Relaxed structures from a DFT study of trimethyl(pyrrolidino)silane adsorbed on Co(0001), with a full layer of H in fcc hollows

They can include metastable forms and reference structures, such as a clean host or a free molecule. Learned potentials proposed many of the starting structures, and made any amorphous part.

A slab (C7Co64H33NSi, net moment 115.7 μB), relaxed in r2SCAN+rVV10 with the first 32 atoms held:
106
Lattice="9.8533 0 0 -4.9267 8.5332 0 0 0 31" pbc="T T F"
Co 0 1.422 5
Co 2.463 1.422 5
Co 4.927 1.422 5
Co 7.39 1.422 5
Co -1.232 3.555 5
Co 1.232 3.555 5
Co 3.695 3.555 5
Co 6.158 3.555 5
Co -2.463 5.689 5
Co 0 5.689 5
Co 2.463 5.689 5
Co 4.927 5.689 5
Co -3.695 7.822 5
Co -1.232 7.822 5
Co 1.232 7.822 5
Co 3.695 7.822 5
Co 1.232 0.711 7.001
Co 3.695 0.711 7.001
Co 6.158 0.711 7.001
Co 8.622 0.711 7.001
Co 0 2.844 7.001
Co 2.463 2.844 7.001
Co 4.927 2.844 7.001
Co 7.39 2.844 7.001
Co -1.232 4.978 7.001
Co 1.232 4.978 7.001
Co 3.695 4.978 7.001
Co 6.158 4.978 7.001
Co -2.463 7.111 7.001
Co 0 7.111 7.001
Co 2.463 7.111 7.001
Co 4.927 7.111 7.001
Co -2.489 5.703 9.05
Co -0.024 5.704 9.049
Co -0.023 1.436 9.054
Co 2.439 1.436 9.055
Co 4.902 1.437 9.056
Co 7.366 1.437 9.054
Co -1.255 3.568 9.05
Co 1.209 3.571 9.052
Co 3.672 3.57 9.055
Co 6.134 3.57 9.054
Co 2.442 5.704 9.055
Co 4.903 5.704 9.054
Co -3.72 7.838 9.055
Co -1.254 7.838 9.052
Co 1.21 7.838 9.054
Co 3.671 7.837 9.054
Co 1.204 0.727 11.045
Co 3.674 0.724 11.037
Co 6.133 0.727 11.039
Co 8.599 0.723 11.032
Co -0.019 2.856 11.026
Co 2.439 2.86 11.037
Co 4.906 2.859 11.039
Co 7.364 2.863 11.038
Co -1.26 4.989 11.023
Co 1.213 4.998 11.03
Co 3.672 4.991 11.04
Co 6.137 4.989 11.035
Co -2.487 7.126 11.021
Co -0.015 7.127 11.034
Co 2.441 7.123 11.039
Co 4.9 7.127 11.039
H 2.439 0.007 11.948
H 8.604 2.15 11.948
H -0.024 4.286 11.934
H -1.238 6.409 11.932
H 6.135 6.411 11.946
H 4.907 0.006 11.967
H 7.368 0.012 11.957
H 9.828 0.011 11.964
H 1.218 2.149 11.965
H 6.142 2.144 11.971
H 3.671 2.151 11.958
H 2.44 4.277 11.964
H 4.908 4.281 11.966
H 7.373 4.283 11.97
H 1.211 6.413 11.971
H 3.675 6.412 11.968
H 3.256 0.813 13.922
H -2.221 6.617 13.858
H 8.267 1.01 14.049
H 0.382 3.425 13.952
H 5.338 7.205 14.094
N 1.365 0.435 14.822
C 2.818 0.63 14.916
C -2.512 6.823 14.891
C -3.868 7.529 14.919
C 0.66 3.295 15
C 8.392 1.067 15.133
H 1.719 3.545 15.096
H -0.518 7.686 15.236
H -2.525 5.873 15.428
H 3.068 1.498 15.536
H 7.669 1.794 15.513
C -1.565 7.858 15.493
H 8.128 0.092 15.55
Si 0.281 1.563 15.582
H 0.094 4.024 15.587
H 5.455 7.295 15.854
H -1.656 7.866 16.584
C 0.482 1.503 17.448
H 1.499 1.776 17.744
H 0.282 0.503 17.841
H -0.201 2.195 17.948

A slab (C7Co64H33NSi, net moment 115.7 μB), relaxed in r2SCAN+rVV10 with the first 32 atoms held:
106
Lattice="9.8533 0 0 -4.9267 8.5332 0 0 0 31" pbc="T T F"
Co 0 1.422 5
Co 2.463 1.422 5
Co 4.927 1.422 5
Co 7.39 1.422 5
Co -1.232 3.555 5
Co 1.232 3.555 5
Co 3.695 3.555 5
Co 6.158 3.555 5
Co -2.463 5.689 5
Co 0 5.689 5
Co 2.463 5.689 5
Co 4.927 5.689 5
Co -3.695 7.822 5
Co -1.232 7.822 5
Co 1.232 7.822 5
Co 3.695 7.822 5
Co 1.232 0.711 7.001
Co 3.695 0.711 7.001
Co 6.158 0.711 7.001
Co 8.622 0.711 7.001
Co 0 2.844 7.001
Co 2.463 2.844 7.001
Co 4.927 2.844 7.001
Co 7.39 2.844 7.001
Co -1.232 4.978 7.001
Co 1.232 4.978 7.001
Co 3.695 4.978 7.001
Co 6.158 4.978 7.001
Co -2.463 7.111 7.001
Co 0 7.111 7.001
Co 2.463 7.111 7.001
Co 4.927 7.111 7.001
Co -0.026 1.437 9.055
Co 2.439 1.438 9.051
Co 4.903 1.437 9.052
Co 7.366 1.437 9.052
Co -1.256 3.571 9.053
Co 1.206 3.569 9.054
Co 3.669 3.571 9.054
Co 6.133 3.57 9.053
Co -2.489 5.701 9.054
Co -0.024 5.702 9.054
Co 2.439 5.702 9.055
Co 4.902 5.703 9.055
Co -3.719 7.835 9.052
Co -1.256 7.836 9.052
Co 1.207 7.835 9.053
Co 3.671 7.836 9.055
Co 1.204 0.724 11.025
Co 3.675 0.729 11.029
Co 6.135 0.72 11.027
Co 8.597 0.721 11.043
Co -0.026 2.859 11.035
Co 2.444 2.861 11.038
Co 4.895 2.86 11.032
Co 7.369 2.864 11.029
Co -1.258 4.994 11.041
Co 1.21 4.989 11.036
Co 3.671 4.992 11.04
Co 6.135 4.988 11.04
Co -2.484 7.118 11.031
Co -0.027 7.125 11.038
Co 2.44 7.124 11.034
Co 4.905 7.127 11.038
H 2.446 0.005 11.933
H 1.214 2.146 11.946
H 6.141 2.153 11.932
H 4.902 0.011 11.958
H 7.366 0.007 11.96
H 9.838 0.016 11.962
H 3.672 2.141 11.97
H 8.589 2.144 11.951
H -0.021 4.284 11.96
H 2.442 4.279 11.972
H 4.907 4.278 11.968
H 7.371 4.276 11.972
H -1.252 6.413 11.972
H 1.206 6.41 11.955
H 3.679 6.416 11.961
H 6.139 6.411 11.96
H 2.016 0.932 13.914
H 5.963 1.017 13.934
H -0.206 2.573 13.895
H 2.4 6.814 14.069
H 5.428 7.632 14.121
N 9.144 0.717 14.805
C 1.677 0.757 14.938
C -0.266 2.115 14.895
H 6.494 2.354 14.95
C -4.465 8.362 14.938
C 6.247 1.289 14.952
C 2.435 6.966 15.151
H 1.733 2.93 15.283
H 2.517 0.343 15.498
C 1.125 2.055 15.522
H -0.965 2.722 15.479
Si 7.657 0.229 15.564
H 5.367 1.156 15.588
H 3.217 6.318 15.553
H 1.48 6.628 15.564
H 5.351 7.791 15.878
H 1.042 1.978 16.611
C 7.787 0.424 17.427
H 7.951 1.468 17.707
H 3.688 8.372 17.835
H 6.873 0.092 17.927

A slab (C7Co64H33NSi, net moment 115.7 μB), relaxed in r2SCAN+rVV10 with the first 32 atoms held:
106
Lattice="9.8533 0 0 -4.9267 8.5332 0 0 0 31" pbc="T T F"
Co 0 1.422 5
Co 2.463 1.422 5
Co 4.927 1.422 5
Co 7.39 1.422 5
Co -1.232 3.555 5
Co 1.232 3.555 5
Co 3.695 3.555 5
Co 6.158 3.555 5
Co -2.463 5.689 5
Co 0 5.689 5
Co 2.463 5.689 5
Co 4.927 5.689 5
Co -3.695 7.822 5
Co -1.232 7.822 5
Co 1.232 7.822 5
Co 3.695 7.822 5
Co 1.232 0.711 7.001
Co 3.695 0.711 7.001
Co 6.158 0.711 7.001
Co 8.622 0.711 7.001
Co 0 2.844 7.001
Co 2.463 2.844 7.001
Co 4.927 2.844 7.001
Co 7.39 2.844 7.001
Co -1.232 4.978 7.001
Co 1.232 4.978 7.001
Co 3.695 4.978 7.001
Co 6.158 4.978 7.001
Co -2.463 7.111 7.001
Co 0 7.111 7.001
Co 2.463 7.111 7.001
Co 4.927 7.111 7.001
Co -0.026 1.437 9.053
Co 2.437 1.436 9.053
Co 4.901 1.437 9.053
Co 7.363 1.436 9.055
Co -1.258 3.569 9.053
Co 1.205 3.569 9.053
Co 3.669 3.57 9.053
Co 6.134 3.569 9.054
Co -2.489 5.703 9.053
Co -0.026 5.703 9.053
Co 2.437 5.703 9.053
Co 4.901 5.703 9.054
Co -3.721 7.836 9.053
Co -1.257 7.836 9.053
Co 1.206 7.837 9.054
Co 3.669 7.837 9.053
Co 1.21 0.722 11.033
Co 3.668 0.718 11.034
Co 6.13 0.724 11.042
Co 8.591 0.728 11.034
Co -0.03 2.864 11.04
Co 2.437 2.859 11.026
Co 4.907 2.862 11.036
Co 7.366 2.853 11.036
Co -1.251 4.99 11.034
Co 1.202 4.987 11.035
Co 3.673 4.993 11.041
Co 6.128 4.99 11.031
Co -2.489 7.132 11.037
Co -0.026 7.126 11.03
Co 2.444 7.126 11.037
Co 4.898 7.122 11.032
H 9.826 0.006 11.945
H 1.202 2.146 11.947
H 3.679 2.141 11.937
H 7.37 4.278 11.947
H 1.214 6.41 11.947
H 6.133 6.419 11.949
H 2.444 0.016 11.975
H 4.904 0.009 11.965
H 7.365 0.011 11.967
H 6.135 2.145 11.968
H 8.604 2.145 11.97
H -0.021 4.28 11.978
H 2.441 4.286 11.953
H 4.901 4.276 11.973
H -1.256 6.408 11.951
H 3.675 6.411 11.972
H 0.887 0.604 13.896
H 2.579 2.804 13.867
H -2.761 5.583 13.957
H 0.121 6.716 14.067
H 4.362 1.258 14.165
N 2.708 0.11 14.872
C 1.32 0.582 14.909
C 2.719 2.499 14.907
C 3.62 1.264 14.972
C -2.903 5.78 15.021
H 0.539 2.613 15.181
H 5.896 6.023 15.175
C 0.004 6.777 15.152
H 3.137 3.35 15.448
C 1.393 1.998 15.475
H 0.687 7.548 15.517
H -4.242 8.455 15.508
H -2.697 4.852 15.562
H 0.328 5.822 15.575
Si -1.768 7.139 15.614
H 4.178 1.252 15.921
H 1.435 1.962 16.568
C -1.908 7.261 17.483
H -2.936 7.475 17.789
H -1.273 8.056 17.882
H -1.609 6.328 17.968

A slab (C7Co64H33NSi, net moment 98.6 μB), relaxed in rev-vdW-DF2 with the first 32 atoms held:
106
Lattice="9.8918 0 0 -4.9459 8.5665 0 0 0 31.1209" pbc="T T F"
Co 0 1.428 5.019
Co 2.473 1.428 5.019
Co 4.946 1.428 5.019
Co 7.419 1.428 5.019
Co -1.237 3.569 5.019
Co 1.237 3.569 5.019
Co 3.709 3.569 5.019
Co 6.182 3.569 5.019
Co -2.473 5.711 5.019
Co 0 5.711 5.019
Co 2.473 5.711 5.019
Co 4.946 5.711 5.019
Co -3.709 7.853 5.019
Co -1.237 7.853 5.019
Co 1.237 7.853 5.019
Co 3.709 7.853 5.019
Co 1.237 0.714 7.028
Co 3.709 0.714 7.028
Co 6.182 0.714 7.028
Co 8.656 0.714 7.028
Co 0 2.855 7.028
Co 2.473 2.855 7.028
Co 4.946 2.855 7.028
Co 7.419 2.855 7.028
Co -1.237 4.997 7.028
Co 1.237 4.997 7.028
Co 3.709 4.997 7.028
Co 6.182 4.997 7.028
Co -2.473 7.139 7.028
Co 0 7.139 7.028
Co 2.473 7.139 7.028
Co 4.946 7.139 7.028
Co -0.001 1.427 9.047
Co 4.944 1.428 9.049
Co 7.417 1.428 9.048
Co -1.238 3.569 9.045
Co 1.236 3.57 9.046
Co 3.709 3.57 9.049
Co 6.18 3.569 9.048
Co -2.475 5.711 9.044
Co -0.001 5.712 9.045
Co 2.473 5.711 9.048
Co 4.944 5.711 9.049
Co -3.712 7.853 9.048
Co -1.237 7.854 9.047
Co 1.237 7.854 9.047
Co 3.708 7.853 9.048
Co 2.471 1.428 9.05
Co 1.231 0.713 11.035
Co 3.707 0.714 11.035
Co 6.179 0.715 11.03
Co 8.654 0.713 11.028
Co -0.001 2.855 11.023
Co 2.471 2.857 11.029
Co 4.945 2.856 11.032
Co 7.416 2.857 11.03
Co -1.24 4.996 11.021
Co 1.236 5 11.027
Co 3.707 4.997 11.033
Co 6.181 4.996 11.029
Co -2.475 7.139 11.02
Co 0.002 7.141 11.027
Co 2.472 7.138 11.031
Co 4.942 7.14 11.032
H 7.412 0.001 11.948
H -1.239 2.147 11.945
H -0.009 4.29 11.938
H -1.233 6.425 11.932
H 6.176 6.427 11.944
H -2.485 8.562 11.945
H 9.885 0.001 11.958
H 1.235 2.143 11.95
H 3.7 2.148 11.954
H 6.179 2.143 11.956
H -2.475 4.288 11.955
H 2.465 4.284 11.955
H 4.942 4.287 11.956
H 1.23 6.427 11.955
H 3.705 6.428 11.957
H -0.004 8.564 11.957
H 3.267 0.835 13.929
H 0.478 3.325 13.95
H -2.115 6.623 13.882
H 8.311 0.934 14.038
H 5.462 7.145 14.138
N 1.412 0.376 14.886
C 2.86 0.631 14.942
C -2.397 6.833 14.925
C 0.624 3.229 15.035
C -3.784 7.489 14.968
C 8.433 0.939 15.131
H -0.421 7.779 15.212
H 1.656 3.542 15.262
H 7.68 1.627 15.55
H -0.055 3.942 15.531
H -2.367 5.881 15.475
C -1.474 7.91 15.503
H 3.256 8.494 15.501
Si 0.269 1.483 15.618
H 3.093 1.515 15.56
H 5.586 7.224 15.911
H -1.531 7.914 16.605
C 0.43 1.427 17.498
H 1.438 1.731 17.822
H 0.245 0.414 17.888
H -0.291 2.105 17.981

A slab (C7Co64H33NSi, net moment 100.5 μB), relaxed in vdW-DF2 with the first 32 atoms held:
106
Lattice="10.2031 0 0 -5.1016 8.8362 0 0 0 32.1005" pbc="T T F"
Co 0 1.472 5.178
Co 2.55 1.472 5.178
Co 5.102 1.472 5.178
Co 7.652 1.472 5.178
Co -1.276 3.681 5.178
Co 1.276 3.681 5.178
Co 3.826 3.681 5.178
Co 6.377 3.681 5.178
Co -2.55 5.891 5.178
Co 0 5.891 5.178
Co 2.55 5.891 5.178
Co 5.102 5.891 5.178
Co -3.826 8.1 5.178
Co -1.276 8.1 5.178
Co 1.276 8.1 5.178
Co 3.826 8.1 5.178
Co 1.276 0.736 7.25
Co 3.826 0.736 7.25
Co 6.377 0.736 7.25
Co 8.928 0.736 7.25
Co 0 2.945 7.25
Co 2.55 2.945 7.25
Co 5.102 2.945 7.25
Co 7.652 2.945 7.25
Co -1.276 5.155 7.25
Co 1.276 5.155 7.25
Co 3.826 5.155 7.25
Co 6.377 5.155 7.25
Co -2.55 7.363 7.25
Co 0 7.363 7.25
Co 2.55 7.363 7.25
Co 5.102 7.363 7.25
Co -0.002 1.474 9.332
Co 2.549 1.474 9.333
Co 5.1 1.475 9.334
Co 7.65 1.475 9.334
Co -1.279 3.682 9.331
Co 1.274 3.684 9.331
Co 3.825 3.684 9.334
Co 6.374 3.683 9.334
Co -2.554 5.891 9.33
Co -0.002 5.893 9.331
Co 2.55 5.892 9.334
Co 5.099 5.892 9.334
Co -3.83 8.102 9.331
Co -1.276 8.102 9.331
Co 1.275 8.102 9.333
Co 3.824 8.101 9.333
Co 1.271 0.737 11.382
Co 3.824 0.739 11.38
Co 6.372 0.739 11.382
Co 8.925 0.738 11.377
Co -0.004 2.948 11.372
Co 2.548 2.949 11.376
Co 5.099 2.948 11.383
Co 7.648 2.949 11.383
Co -1.28 5.153 11.372
Co 1.273 5.159 11.379
Co 3.822 5.157 11.384
Co 6.374 5.157 11.382
Co -2.556 7.367 11.367
Co 0.001 7.368 11.376
Co 2.547 7.365 11.382
Co 5.098 7.365 11.381
H -1.279 6.63 12.248
H 2.543 0.002 12.264
H 5.093 0.002 12.277
H 7.644 0.005 12.268
H 10.195 0.002 12.272
H 1.271 2.213 12.262
H 3.815 2.216 12.272
H 6.371 2.213 12.278
H 8.922 2.214 12.268
H -0.009 4.426 12.263
H 2.541 4.421 12.275
H 5.095 4.423 12.276
H 7.647 4.425 12.277
H 1.266 6.632 12.277
H 3.82 6.634 12.277
H 6.37 6.634 12.271
H 3.434 1.026 14.432
H 0.523 3.175 14.403
H -1.787 6.985 14.386
H 8.833 0.602 14.492
H -4.133 7.273 14.718
N 1.671 0.337 15.435
C 3.1 0.761 15.446
C -2.048 7.182 15.427
C 0.6 3.118 15.491
C -3.511 7.681 15.522
C 8.93 0.626 15.58
H -0.183 8.359 15.61
H 1.566 3.545 15.778
H -0.18 3.76 15.914
H 3.69 8.441 15.95
H 8.11 1.234 15.976
H -1.891 6.259 15.989
C -1.217 8.37 15.962
Si 0.395 1.344 16.109
H 3.252 1.644 16.075
H -3.961 7.364 16.474
H -1.207 8.365 17.056
C 0.485 1.354 18.01
H 0.382 0.345 18.421
H 1.44 1.758 18.359
H -0.31 1.969 18.443
